Relaxed point defects in Ag2InAlO4 (P-3m1)

Each is one defect in a periodic cell, named by the atoms that it adds and removes. Nearby atoms may have rearranged, and its site needn't be the most stable one. Unless it was free, the lattice is the bulk crystal's, which may come from another functional.

Ag in place of one O atom (Ag25Al12In12O47, charge +3), loosely relaxed in r2SCAN:
96
Lattice="9.2129 5.3191 0 0 10.6381 0 0 0 12.5567" pbc="T T T"
In 4.586 2.734 0.042
In 3.058 5.389 0.039
In 6.131 5.391 0.04
In 1.513 8.034 0.046
In 3.042 10.703 0.006
In 6.106 10.722 0.012
In 4.579 8.043 0.075
In 7.657 13.362 0.057
O 9.18 7.159 1.035
O 3.013 1.844 1.21
O 1.509 4.476 1.186
O 4.596 4.502 1.245
O 7.712 4.532 1.198
O 6.148 7.165 1.23
O 1.479 9.847 1.201
O 4.571 9.837 1.232
O 7.645 9.824 1.161
O 6.111 12.487 1.242
O 9.194 12.457 1.229
O 3.044 7.149 1.262
Ag 0.659 0.816 2.739
Ag 1.602 4.444 3.249
Ag 7.424 10.05 3.214
Ag 3.137 1.868 3.29
Ag 4.67 4.453 3.301
Ag 3.198 6.923 3.315
Ag 6.219 7.145 3.301
Ag 1.77 9.222 3.314
Ag 4.576 9.791 3.298
Ag 9.184 12.352 3.292
Ag 6.101 12.532 3.307
Ag 7.715 15.08 3.276
Ag 8.837 8.028 4.077
O 3.109 1.809 5.386
O 1.567 4.378 5.368
O 4.656 4.435 5.393
O 0.005 7.023 5.389
O 3.098 7.049 5.416
O 6.142 7.122 5.41
O 1.533 9.649 5.418
O 4.581 9.746 5.398
O 7.643 9.724 5.375
O 6.146 12.398 5.405
O 7.73 15.017 5.378
Al 0.004 5.296 6.265
Al 3.146 5.336 6.331
Al 6.17 5.298 6.273
Al 1.558 7.887 6.324
Al 4.558 7.978 6.326
Al 3.067 10.61 6.256
Al 6.085 10.66 6.325
Al 7.678 13.212 6.311
Al 4.673 13.302 6.313
Al 1.753 2.751 6.403
Al 0.015 10.368 6.396
Al 7.466 8.055 6.48
O 1.412 0.936 6.983
O 7.809 6.24 7.031
O 9.208 8.7 7.019
O 3.162 3.586 7.24
O 1.55 6.123 7.2
O 4.665 6.207 7.222
O 0 8.732 7.242
O 3.052 8.842 7.225
O 4.571 11.536 7.205
O 7.668 11.452 7.199
O 6.2 14.184 7.206
O 6.057 8.907 7.263
Ag 1.51 0.916 9.178
Ag 7.69 6.232 9.208
Ag 9.203 8.848 9.213
Ag 3.119 3.593 9.342
Ag 6.168 3.574 9.332
Ag 1.54 6.184 9.322
Ag 4.63 6.238 9.345
Ag 3.045 8.878 9.34
Ag 7.66 11.518 9.318
Ag 4.575 11.563 9.321
Ag 9.208 14.116 9.333
Ag 6.076 8.911 9.363
O 1.555 0.945 11.282
O 7.602 6.279 11.297
O 9.178 8.948 11.309
O 3.08 3.63 11.4
O 6.131 3.615 11.424
O 1.528 6.27 11.406
O 4.589 6.28 11.434
O 3.045 8.914 11.426
O 6.076 8.942 11.414
O 4.574 11.61 11.404
O 7.647 11.606 11.397
O 9.193 14.193 11.386
In 9.18 5.383 12.372
In 1.514 2.734 12.475
In 7.637 8.056 12.509
In 9.189 10.697 12.548

Ag in place of one O atom (Ag25Al12In12O47, charge +2, atomic moments summing to 0.8 μB), loosely relaxed in r2SCAN:
96
Lattice="9.2129 5.3191 0 0 10.6381 0 0 0 12.5567" pbc="T T T"
In 4.586 2.72 0.044
In 3.053 5.381 0.048
In 6.131 5.384 0.03
In 3.041 10.701 0.007
In 6.106 10.71 0.026
In 1.513 8.027 0.052
In 4.582 8.036 0.08
In 7.655 13.353 0.058
O 9.188 7.139 0.997
O 3.013 1.839 1.19
O 1.507 4.462 1.177
O 4.598 4.493 1.236
O 7.706 4.522 1.173
O 6.15 7.155 1.218
O 1.474 9.843 1.186
O 4.567 9.828 1.233
O 7.648 9.809 1.166
O 9.192 12.449 1.229
O 6.114 12.475 1.24
O 3.045 7.144 1.263
Ag 0.61 0.827 2.78
Ag 7.481 9.991 3.229
Ag 3.137 1.863 3.279
Ag 1.593 4.449 3.251
Ag 4.666 4.443 3.301
Ag 3.207 6.924 3.321
Ag 6.228 7.14 3.3
Ag 1.78 9.231 3.298
Ag 4.594 9.789 3.301
Ag 9.184 12.357 3.297
Ag 6.11 12.498 3.309
Ag 7.682 15.056 3.264
Ag 8.896 7.963 4.213
O 3.129 1.815 5.391
O 1.586 4.427 5.388
O 4.65 4.443 5.397
O 0.005 7.04 5.395
O 3.093 7.061 5.422
O 6.109 7.128 5.423
O 1.544 9.651 5.415
O 4.585 9.756 5.402
O 7.631 9.766 5.389
O 6.147 12.407 5.41
O 7.71 15.012 5.383
Al 0.004 5.318 6.276
Al 3.129 5.341 6.328
Al 6.158 5.308 6.271
Al 1.557 7.91 6.325
Al 4.56 7.982 6.327
Al 3.07 10.623 6.253
Al 6.095 10.67 6.324
Al 7.675 13.236 6.312
Al 4.666 13.309 6.313
Al 1.738 2.751 6.369
Al 0.014 10.397 6.352
Al 7.474 8.055 6.457
O 1.419 0.943 6.984
O 7.801 6.246 7.031
O 9.208 8.731 7.033
O 3.149 3.583 7.238
O 1.543 6.157 7.214
O 4.647 6.205 7.233
O 3.061 8.853 7.23
O 4.581 11.537 7.212
O 7.672 11.483 7.213
O 9.212 14.083 7.236
O 6.183 14.192 7.212
O 6.068 8.911 7.263
Ag 1.512 0.918 9.164
Ag 7.688 6.231 9.193
Ag 9.205 8.859 9.207
Ag 3.112 3.592 9.335
Ag 6.159 3.573 9.328
Ag 1.537 6.2 9.327
Ag 4.621 6.235 9.346
Ag 3.052 8.878 9.341
Ag 7.662 11.529 9.323
Ag 4.579 11.559 9.32
Ag 9.207 14.134 9.324
Ag 6.085 8.912 9.361
O 1.561 0.932 11.263
O 7.597 6.267 11.278
O 9.177 8.949 11.299
O 3.083 3.625 11.395
O 6.127 3.601 11.417
O 1.527 6.266 11.41
O 4.582 6.273 11.432
O 3.049 8.906 11.429
O 6.08 8.935 11.416
O 4.581 11.597 11.402
O 7.646 11.595 11.404
O 9.194 14.18 11.38
In 9.179 5.377 12.363
In 1.512 2.722 12.462
In 7.644 8.04 12.507
In 9.192 10.687 12.554

Ag in place of one Al atom (Ag25Al11In12O48, charge -2), loosely relaxed in r2SCAN:
96
Lattice="9.2129 5.3191 0 0 10.6381 0 0 0 12.5567" pbc="T T T"
In 1.535 2.651 0.001
In 6.154 5.324 0.001
In 7.683 7.968 0.006
O 0.004 1.764 1.194
O 1.539 4.431 1.179
O 4.609 4.433 1.177
O 0.005 7.096 1.165
O 3.069 7.095 1.177
O 6.142 7.093 1.176
O 1.532 9.754 1.178
O 4.605 9.753 1.179
O 7.68 9.752 1.18
O 3.073 12.408 1.17
O 6.148 12.413 1.18
O 7.688 15.073 1.186
Ag 0 7.066 3.249
Ag 0.002 1.819 3.296
Ag 3.097 1.788 3.253
Ag 1.543 4.434 3.283
Ag 4.605 4.436 3.283
Ag 7.634 4.407 3.289
Ag 3.07 7.085 3.28
Ag 6.119 7.106 3.257
Ag 1.581 9.727 3.281
Ag 4.613 9.756 3.282
Ag 7.676 9.751 3.286
Ag 6.147 12.405 3.283
O 3.137 1.811 5.314
O 7.33 4.234 5.313
O 6.077 7.131 5.319
O 9.211 7.49 5.319
O 1.887 9.553 5.306
O 9.209 12.337 5.311
O 4.563 4.437 5.374
O 1.559 4.469 5.374
O 3.09 7.052 5.371
O 4.653 9.756 5.374
O 7.654 9.786 5.376
O 6.125 12.372 5.374
Ag -0.001 0.001 6.269
Al 1.561 2.706 6.281
Al 4.607 2.661 6.278
Al -0.001 5.32 6.277
Al 3.072 5.319 6.276
Al 6.089 5.32 6.28
Al 1.566 7.938 6.273
Al 4.607 7.98 6.278
Al 7.649 8.023 6.281
Al 3.122 10.639 6.272
Al 6.143 10.638 6.278
Al 7.654 13.252 6.273
O 1.881 1.085 7.239
O 6.077 3.508 7.241
O 0.004 3.624 7.244
O 3.088 3.587 7.181
O 1.559 6.173 7.173
O 4.56 6.202 7.181
O 7.328 6.407 7.245
O 0.004 8.471 7.234
O 3.136 8.826 7.236
O 6.124 8.907 7.184
O 4.65 11.522 7.176
O 7.654 11.491 7.181
Ag 1.582 0.913 9.264
Ag 6.119 3.533 9.304
Ag 0.003 3.574 9.307
Ag 3.07 3.553 9.272
Ag 1.54 6.207 9.263
Ag 4.604 6.202 9.271
Ag 7.636 6.231 9.269
Ag 0.003 8.821 9.259
Ag 3.098 8.852 9.298
Ag 6.147 8.871 9.275
Ag 4.612 11.522 9.266
Ag 7.673 11.524 9.27
O 1.532 0.883 11.365
O 0.002 3.543 11.39
O 3.072 3.544 11.377
O 6.145 3.549 11.387
O 1.538 6.206 11.366
O 4.614 6.204 11.374
O 7.687 6.203 11.368
O 0.002 8.876 11.363
O 3.077 8.866 11.38
O 6.15 8.863 11.378
O 4.609 11.524 11.368
O 7.68 11.525 11.373
In 1.537 7.981 12.544
In 3.071 10.641 12.548
In 0.001 0.005 12.553
In 0.006 5.322 12.553
In 3.071 5.324 12.551
In 4.609 7.978 12.555
In 6.141 10.641 12.554
In 4.609 13.291 12.555
In 7.684 13.302 12.551

Ag in place of one Al atom (Ag25Al11In12O48, charge -1, atomic moments summing to 1 μB), relaxed in r2SCAN:
96
Lattice="9.2129 5.3191 0 0 10.6381 0 0 0 12.5567" pbc="T T T"
In 1.536 2.654 0.009
In 0.004 5.32 -0.001
In 6.149 5.318 0.024
In 7.686 7.976 0.029
In 0.003 10.639 -0.001
In 6.147 10.641 0
O 0.009 1.763 1.207
O 1.539 4.434 1.183
O 4.604 4.43 1.191
O 0.008 7.1 1.157
O 3.066 7.096 1.166
O 6.14 7.095 1.192
O 1.539 9.751 1.154
O 4.605 9.756 1.169
O 7.682 9.759 1.194
O 3.076 12.402 1.166
O 6.15 12.415 1.174
O 7.691 15.068 1.194
Ag 0 7.08 3.242
Ag 1.602 9.718 3.239
Ag 3.089 12.42 3.249
Ag 1.539 4.431 3.278
Ag 4.6 4.432 3.29
Ag 7.641 4.42 3.289
Ag 3.075 7.077 3.259
Ag 6.117 7.108 3.273
Ag 9.208 7.114 3.306
Ag 4.624 9.756 3.264
Ag 7.679 9.754 3.293
Ag 6.147 12.407 3.268
O 3.116 1.804 5.325
O 6.082 7.128 5.344
O 1.887 9.556 5.266
O 9.208 12.362 5.318
O 7.426 4.323 5.355
O 1.541 4.439 5.373
O 4.576 4.431 5.385
O 3.095 7.039 5.354
O 9.189 7.328 5.382
O 4.667 9.756 5.358
O 7.67 9.767 5.388
O 6.136 12.394 5.364
Al 1.59 7.938 6.225
Al 3.138 10.619 6.236
Ag -0.001 0.001 6.277
Al 1.563 2.697 6.29
Al 4.606 2.66 6.276
Al 0 5.32 6.277
Al 3.066 5.316 6.277
Al 6.074 5.34 6.315
Al 4.606 7.979 6.276
Al 7.621 8.02 6.328
Al 6.144 10.643 6.275
Al 7.648 13.262 6.263
O 0.002 3.597 7.235
O 3.075 3.565 7.187
O 1.541 6.192 7.166
O 4.543 6.203 7.193
O 0.022 8.631 7.171
O 3.129 8.831 7.208
O 6.117 8.92 7.198
O 4.634 11.527 7.169
O 7.67 11.519 7.178
O 1.786 11.636 7.197
O 6.095 14.155 7.228
O 7.324 6.402 7.287
Ag 0.008 8.844 9.247
Ag 6.127 3.538 9.304
Ag 0.002 3.561 9.311
Ag 3.07 3.552 9.283
Ag 1.538 6.204 9.26
Ag 4.592 6.202 9.288
Ag 7.614 6.24 9.314
Ag 3.098 8.851 9.278
Ag 6.141 8.881 9.293
Ag 1.575 11.538 9.264
Ag 4.616 11.526 9.262
Ag 7.678 11.527 9.273
O 0.001 8.875 11.348
O 1.531 0.889 11.36
O 0.001 3.54 11.396
O 3.072 3.543 11.378
O 6.145 3.555 11.387
O 1.539 6.199 11.358
O 4.618 6.201 11.384
O 7.683 6.207 11.398
O 3.082 8.863 11.359
O 6.156 8.861 11.389
O 4.617 11.528 11.36
O 7.683 11.525 11.369
In 1.539 7.98 12.526
In 3.076 10.638 12.531
In 7.684 13.304 12.545
In 3.073 5.319 12.554
In 4.609 7.979 12.555
In 4.611 13.297 12.555

Ag in place of one In atom (Ag25Al12In11O48, charge -2), loosely relaxed in r2SCAN:
96
Lattice="9.2129 5.3191 0 0 10.6381 0 0 0 12.5567" pbc="T T T"
In 1.515 2.621 0
In 0.002 5.318 -0.001
In 3.075 5.32 0
In 6.191 5.318 0.008
In 7.704 7.938 0.009
In 4.609 7.979 0.001
Ag 0.003 10.637 0.007
In 6.144 10.635 -0.001
In 4.61 13.297 0.001
In 7.702 13.337 -0.001
O 1.547 4.44 1.173
O 4.597 4.438 1.177
O 0.004 7.08 1.185
O 3.07 7.087 1.172
O 6.13 7.1 1.196
O 4.612 9.756 1.173
O 7.669 9.758 1.177
O 3.085 12.415 1.185
O 6.143 12.399 1.173
O 0.005 1.95 1.303
O 1.677 9.67 1.284
O 7.529 14.979 1.302
Ag 0.001 1.827 3.314
Ag 3.063 1.77 3.26
Ag 1.536 4.437 3.255
Ag 4.604 4.433 3.258
Ag 7.631 4.405 3.314
Ag 3.071 7.095 3.253
Ag 6.151 7.087 3.273
Ag 1.567 9.734 3.299
Ag 4.605 9.751 3.253
Ag 7.676 9.754 3.258
Ag 6.139 12.41 3.254
Ag 9.212 12.421 3.26
O 3.079 1.778 5.372
O 1.536 4.432 5.374
O 4.606 4.435 5.377
O 7.673 4.433 5.398
O 0 7.083 5.372
O 3.073 7.089 5.37
O 6.137 7.095 5.382
O 9.211 7.095 5.397
O 1.538 9.75 5.386
O 4.61 9.751 5.37
O 7.675 9.751 5.377
O 6.143 12.411 5.375
Al 0.001 0 6.279
Al 1.538 2.662 6.278
Al 4.607 2.66 6.278
Al 0 5.319 6.278
Al 3.071 5.318 6.278
Al 6.139 5.319 6.284
Al 1.537 7.975 6.273
Al 4.607 7.978 6.278
Al 7.676 7.981 6.284
Al 3.075 10.638 6.273
Al 6.143 10.639 6.278
Al 7.676 13.295 6.278
O 3.07 3.547 7.181
O 0.001 3.555 7.184
O 1.539 6.206 7.179
O 4.604 6.205 7.186
O 7.675 6.207 7.172
O 0.004 8.861 7.16
O 3.078 8.861 7.174
O 6.141 8.868 7.186
O 1.541 11.524 7.16
O 4.608 11.522 7.178
O 7.677 11.525 7.182
O 6.135 14.179 7.184
Ag 0.002 8.812 9.244
Ag 1.584 11.551 9.245
Ag 0.004 3.536 9.295
Ag 3.076 3.547 9.302
Ag 1.54 6.204 9.297
Ag 4.611 6.206 9.304
Ag 7.649 6.223 9.26
Ag 3.066 8.87 9.283
Ag 6.146 8.862 9.303
Ag 4.611 11.523 9.297
Ag 7.68 11.521 9.301
Ag 6.153 14.186 9.295
O 1.686 0.974 11.257
O 7.545 6.283 11.276
O 0 8.692 11.256
O 6.132 3.541 11.369
O 0.001 3.558 11.37
O 3.076 3.557 11.383
O 1.549 6.199 11.379
O 4.607 6.201 11.384
O 3.09 8.856 11.359
O 6.149 8.869 11.384
O 4.621 11.518 11.379
O 7.671 11.516 11.382
In 1.516 8.019 12.547
In 3.028 10.637 12.548

Ag in place of one In atom (Ag25Al12In11O48, charge -1, atomic moments summing to 0.9 μB), loosely relaxed in r2SCAN:
96
Lattice="9.2129 5.3191 0 0 10.6381 0 0 0 12.5567" pbc="T T T"
In 0.009 5.318 0.001
In 3.085 5.316 -0.001
In 4.61 7.977 0
Ag 0.008 10.636 -0.001
In 3.051 10.637 0.004
In 6.142 10.639 0.001
In 4.612 13.297 0
In 1.53 2.637 0.059
In 7.704 7.954 0.055
O 4.625 4.437 1.181
O 1.561 4.463 1.195
O 0.006 7.099 1.158
O 3.061 7.105 1.161
O 6.127 7.085 1.199
O 1.569 9.723 1.208
O 4.605 9.756 1.183
O 7.667 9.781 1.193
O 3.101 12.405 1.205
O 6.165 12.428 1.161
O 7.666 15.046 1.196
O 0.007 1.963 1.334
Ag 0 7.101 3.242
Ag 3.066 7.102 3.248
Ag 6.147 12.421 3.247
Ag 0 1.843 3.346
Ag 3.068 1.773 3.286
Ag 1.541 4.446 3.279
Ag 4.612 4.436 3.265
Ag 7.684 4.442 3.259
Ag 6.145 7.091 3.283
Ag 1.533 9.761 3.266
Ag 4.602 9.756 3.267
Ag 7.674 9.765 3.277
O 3.066 1.777 5.39
O 1.532 4.426 5.387
O 4.596 4.433 5.373
O 7.666 4.442 5.363
O 3.069 7.092 5.361
O 6.138 7.096 5.386
O 9.209 7.094 5.42
O 7.674 9.745 5.385
O 1.54 9.761 5.368
O 4.609 9.753 5.374
O 6.135 12.41 5.36
O 9.209 12.402 5.352
Al 1.533 2.661 6.303
Al 4.603 2.66 6.278
Al 3.065 5.32 6.278
Al 6.136 5.319 6.277
Al 9.209 5.319 6.278
Al 1.533 7.978 6.256
Al 4.603 7.979 6.278
Al 7.672 7.98 6.301
Al 3.07 10.639 6.279
Al 6.141 10.638 6.278
Al 9.209 10.638 6.279
Al 7.672 13.297 6.253
O 9.208 14.183 7.137
O 3.07 3.548 7.196
O 6.139 3.543 7.167
O 1.532 6.213 7.172
O 4.597 6.205 7.181
O 7.665 6.196 7.189
O 3.068 8.862 7.17
O 6.136 8.866 7.196
O 9.208 8.875 7.206
O 1.539 11.516 7.193
O 4.61 11.525 7.182
O 7.674 11.532 7.17
Ag 0.002 8.795 9.211
Ag 0.001 3.537 9.316
Ag 3.067 3.536 9.307
Ag 1.541 6.192 9.28
Ag 4.612 6.201 9.288
Ag 7.681 6.195 9.29
Ag 3.069 8.866 9.273
Ag 6.148 8.854 9.309
Ag 1.53 11.515 9.297
Ag 4.603 11.521 9.29
Ag 7.674 11.51 9.279
Ag 6.147 14.183 9.27
O 0.01 8.673 11.222
O 7.659 6.234 11.349
O 1.562 0.91 11.359
O 0.011 3.537 11.4
O 3.063 3.528 11.393
O 6.128 3.548 11.353
O 1.561 6.175 11.364
O 4.622 6.199 11.372
O 6.165 8.848 11.397
O 3.099 8.871 11.356
O 4.603 11.517 11.375
O 7.668 11.491 11.363
In 1.525 8.002 12.504
In 7.703 13.319 12.498
In 6.176 5.317 12.552

Al in place of one O atom (Ag24Al13In12O47, charge +1), loosely relaxed in r2SCAN:
96
Lattice="9.2129 5.3191 0 0 10.6381 0 0 0 12.5567" pbc="T T T"
In 4.543 2.628 0.037
In 3.004 5.272 0.038
In 9.198 5.321 0.031
In 1.51 7.93 0.038
In 4.616 7.938 0.029
In 7.646 13.287 0.031
In 6.094 5.292 0.073
In 7.77 7.887 0.068
In 3.055 10.583 0.069
In 1.406 2.571 0.17
O 8.059 9.957 0.384
O 4.55 4.402 1.247
O 1.422 4.478 1.212
O 3.049 7.051 1.215
O 6.186 7.107 1.235
O 1.493 9.714 1.238
O 4.664 9.722 1.209
O 6.139 12.344 1.172
O 9.194 12.306 1.185
O 7.678 15.064 1.235
O 3.022 12.375 1.261
Al 9.102 10.593 1.601
Ag 9.16 7.224 2.948
Ag 4.639 4.406 3.324
Ag 7.681 4.483 3.313
Ag 3.079 7.079 3.311
Ag 6.192 7.132 3.324
Ag 4.687 9.736 3.309
Ag 1.544 9.783 3.315
Ag 3.091 12.358 3.331
Ag 6.179 12.352 3.291
Ag 1.685 4.329 3.369
Ag 9.2 12.596 3.359
Ag 7.873 9.841 3.485
O 0.019 1.733 5.304
O 1.596 4.417 5.445
O 4.632 4.422 5.412
O 0.033 7.104 5.442
O 3.099 7.084 5.406
O 6.146 7.078 5.41
O 1.562 9.74 5.397
O 4.615 9.736 5.409
O 3.097 12.397 5.408
O 6.138 12.418 5.399
O 7.687 15.061 5.396
O 7.631 9.708 5.562
Al 0.021 0.012 6.272
Al 1.56 2.616 6.258
Al 0.014 5.3 6.304
Al 3.107 5.293 6.322
Al 6.158 5.309 6.314
Al 7.689 7.936 6.276
Al 1.553 7.984 6.31
Al 4.613 7.963 6.331
Al 3.084 10.62 6.31
Al 6.129 10.607 6.322
Al 4.63 13.288 6.324
Al 7.693 13.314 6.291
O 0.047 3.492 7.116
O 7.69 11.547 7.143
O 3.118 3.519 7.244
O 1.564 6.196 7.189
O 4.621 6.186 7.228
O 7.703 6.198 7.194
O 0.017 8.883 7.215
O 3.073 8.854 7.224
O 1.546 11.513 7.198
O 4.619 11.508 7.219
O 6.166 14.183 7.226
O 6.095 8.821 7.26
Ag 0.075 3.182 9.097
Ag 7.441 11.749 9.116
Ag 1.728 6.307 9.227
Ag 6.067 3.609 9.333
Ag 7.645 6.119 9.305
Ag 4.632 6.186 9.332
Ag 6.137 8.8 9.335
Ag 0.005 8.878 9.322
Ag 3.108 8.873 9.329
Ag 1.578 11.41 9.318
Ag 4.53 11.506 9.311
Ag 3.043 3.497 9.365
In 9.023 10.487 11.039
O 0.069 3.144 11.126
O 7.407 11.748 11.14
O 1.555 6.209 11.318
O 6.064 3.546 11.433
O 7.623 6.126 11.403
O 4.551 6.157 11.428
O 3.063 8.809 11.425
O 6.201 8.777 11.417
O 1.544 11.451 11.421
O 4.53 11.496 11.399
O 9.195 14.151 11.437
O 2.924 3.479 11.49
In 6.114 10.616 12.484

Al in place of one O atom (Ag24Al13In12O47, charge +3), loosely relaxed in r2SCAN:
96
Lattice="9.2129 5.3191 0 0 10.6381 0 0 0 12.5567" pbc="T T T"
In 6.101 5.34 0.036
In 4.594 7.987 0.037
In 6.135 10.657 0.037
In 9.181 10.675 0.036
In 3.048 5.341 0.055
In 7.642 8.004 0.076
In 7.654 13.317 0.054
O 1.487 4.313 1.134
O 7.767 4.548 1.128
O 4.502 9.821 1.148
O 1.486 9.985 1.147
O 2.843 1.705 1.156
O 4.568 4.411 1.229
O 0.005 7.147 1.23
O 3.026 7.137 1.231
O 6.146 7.102 1.243
O 7.676 9.753 1.243
O 6.085 12.44 1.231
Al 1.479 0.914 2.01
Ag 7.722 4.495 3.248
Ag 8.914 7.272 3.204
Ag 1.503 4.364 3.251
Ag 4.651 4.481 3.309
Ag 3.073 7.003 3.311
Ag 6.07 7.121 3.32
Ag 1.562 9.398 3.327
Ag 4.559 9.779 3.256
Ag 7.614 9.799 3.32
Ag 9.187 12.344 3.309
Ag 6.207 12.455 3.312
Ag 3.375 12.566 3.332
O 1.524 4.425 5.346
O 7.672 4.437 5.343
O 9.182 7.105 5.345
O 4.612 4.442 5.374
O 3.06 7.071 5.378
O 6.119 7.102 5.383
O 1.533 9.724 5.367
O 4.597 9.752 5.35
O 7.652 9.756 5.383
O 3.088 12.419 5.37
O 6.149 12.421 5.378
O 9.202 12.392 5.376
Al 1.512 2.663 6.241
Al 9.192 5.326 6.239
Al 4.613 2.668 6.299
Al 3.062 5.316 6.287
Al 6.135 5.32 6.29
Al 1.527 7.96 6.298
Al 4.6 7.976 6.295
Al 7.665 7.979 6.291
Al 3.073 10.629 6.256
Al 6.136 10.637 6.295
Al 9.203 10.635 6.292
Al 7.67 13.297 6.287
O 1.527 0.884 7.104
O 3.061 3.545 7.157
O 6.145 3.555 7.192
O 1.523 6.19 7.192
O 4.597 6.204 7.2
O 7.668 6.204 7.162
O 3.065 8.859 7.164
O 6.124 8.869 7.201
O 9.203 8.865 7.164
O 4.603 11.524 7.163
O 7.669 11.524 7.201
O 9.203 14.185 7.156
Ag 1.533 0.889 9.16
Ag 3.1 3.574 9.236
Ag 7.623 6.255 9.241
Ag 3.056 8.826 9.241
Ag 9.144 8.887 9.244
Ag 4.633 11.557 9.241
Ag 9.202 14.142 9.234
Ag 6.157 3.57 9.3
Ag 1.52 6.18 9.3
Ag 4.59 6.211 9.31
Ag 6.118 8.879 9.316
Ag 7.664 11.534 9.312
O 1.522 0.904 11.259
O 3.128 3.585 11.344
O 0 8.804 11.338
O 3.033 8.8 11.343
O 4.65 11.605 11.344
O 6.161 3.589 11.412
O 1.515 6.18 11.413
O 4.576 6.219 11.43
O 7.588 6.314 11.351
O 6.119 8.886 11.438
O 9.083 8.896 11.356
O 7.656 11.554 11.431
In 1.51 2.743 12.246
In 9.135 5.307 12.23
In 3.123 10.616 12.28
In 4.609 2.691 12.553
In 1.518 7.974 12.554

Al in place of one O atom (Ag24Al13In12O47, charge +2, atomic moments summing to 0.7 μB), loosely relaxed in r2SCAN:
96
Lattice="9.2129 5.3191 0 0 10.6381 0 0 0 12.5567" pbc="T T T"
In 3.014 5.275 0.045
In 1.515 7.931 0.043
In 4.621 7.94 0.02
In 4.55 13.263 0.043
In 7.648 13.28 0.047
In 6.098 5.291 0.07
In 7.766 7.885 0.077
In 3.058 10.581 0.076
In 1.424 2.574 0.161
O 8.057 9.962 0.48
O 4.557 4.401 1.247
O 3.049 7.054 1.214
O 6.185 7.105 1.237
O 1.484 9.721 1.232
O 4.67 9.716 1.21
O 6.149 12.336 1.191
O 7.689 15.069 1.23
O 1.448 4.459 1.275
O 9.201 12.327 1.255
O 3.022 12.375 1.262
Al 9.161 10.617 1.628
Ag 9.181 7.162 2.995
Ag 4.643 4.41 3.326
Ag 7.683 4.484 3.311
Ag 3.079 7.08 3.312
Ag 6.151 7.087 3.317
Ag 4.635 9.729 3.302
Ag 7.619 9.655 3.34
Ag 1.542 9.791 3.312
Ag 3.091 12.361 3.334
Ag 6.161 12.362 3.294
Ag 1.696 4.322 3.394
Ag 9.207 12.606 3.382
O 0.022 1.745 5.304
O 1.59 4.429 5.44
O 4.631 4.43 5.413
O 0.036 7.105 5.43
O 3.101 7.091 5.405
O 6.152 7.084 5.395
O 1.564 9.747 5.396
O 4.619 9.745 5.393
O 3.094 12.408 5.409
O 6.144 12.422 5.387
O 7.69 15.064 5.392
O 7.67 9.737 5.461
Al 0.022 0.014 6.275
Al 1.559 2.627 6.267
Al 0.019 5.31 6.29
Al 3.111 5.308 6.328
Al 6.162 5.313 6.314
Al 1.563 7.991 6.313
Al 4.623 7.975 6.32
Al 7.697 7.953 6.258
Al 3.088 10.632 6.31
Al 6.143 10.62 6.293
Al 4.628 13.295 6.325
Al 7.693 13.318 6.291
O 0.03 3.511 7.116
O 7.692 11.536 7.134
O 3.108 3.532 7.244
O 1.563 6.205 7.196
O 4.632 6.202 7.226
O 7.705 6.206 7.19
O 6.136 8.847 7.222
O 0.019 8.879 7.21
O 3.089 8.865 7.222
O 1.543 11.522 7.202
O 4.627 11.515 7.212
O 6.167 14.182 7.226
Ag 0.069 3.175 9.102
Ag 7.431 11.749 9.112
Ag 1.719 6.302 9.244
Ag 6.07 3.61 9.336
Ag 7.644 6.121 9.301
Ag 4.636 6.194 9.327
Ag 6.163 8.814 9.313
Ag 0.004 8.86 9.313
Ag 3.116 8.873 9.325
Ag 1.58 11.41 9.319
Ag 4.534 11.509 9.309
Ag 3.045 3.506 9.364
In 9 10.474 11.031
O 0.057 3.151 11.155
O 7.409 11.734 11.156
O 6.074 3.54 11.442
O 7.626 6.129 11.406
O 1.518 6.183 11.358
O 4.553 6.159 11.424
O 3.064 8.81 11.425
O 6.218 8.788 11.416
O 1.543 11.454 11.43
O 4.529 11.497 11.404
O 9.195 14.113 11.431
O 2.931 3.49 11.494
In 6.113 10.617 12.486
In 9.196 15.929 12.546
